Relaxed structures: Cs2CaCl2I2

In Cs2CaCl2I2, a fraction x of the Cl atoms was replaced by Br. Every composition used one cell of 7 atoms with 2 of these sites, and the atoms and the lattice relaxed.

Cs2CaCl2I2 (I4/mmm), relaxed in OFR2 (VASP):
{"group": "I4/mmm", "cell": {"a": 5.4, "c": 18.749}, "sites": [["Ca", "2a", 0, 0, 0], ["Cl", "4c", 0, 0.5, 0], ["Cs", "4e", 0, 0, 0.3681], ["I", "4e", 0, 0, 0.1649]]}

Cs2CaBrClI2 (Immm), relaxed in PBEsol (our DFT code):
{"group": "Immm", "cell": {"a": 5.369, "b": 5.662, "c": 18.948}, "sites": [["Br", "2d", 0, 0.5, 0], ["Ca", "2a", 0, 0, 0], ["Cl", "2b", 0, 0.5, 0.5], ["Cs", "4i", 0, 0, 0.3647], ["I", "4i", 0, 0, 0.1634]]}

Cs2CaBrClI2 (Immm), relaxed in r2SCAN+D3(BJ) (VASP):
{"group": "Immm", "cell": {"a": 5.416, "b": 5.701, "c": 19.082}, "sites": [["Br", "2d", 0, 0.5, 0], ["Ca", "2a", 0, 0, 0], ["Cl", "2b", 0, 0.5, 0.5], ["Cs", "4i", 0, 0, 0.3648], ["I", "4i", 0, 0, 0.1641]]}

Cs2CaBr2I2 (I4/mmm), relaxed in PBEsol (our DFT code):
{"group": "I4/mmm", "cell": {"a": 5.634, "c": 18.907}, "sites": [["Br", "4c", 0, 0.5, 0], ["Ca", "2a", 0, 0, 0], ["Cs", "4e", 0, 0, 0.3642], ["I", "4e", 0, 0, 0.1633]]}
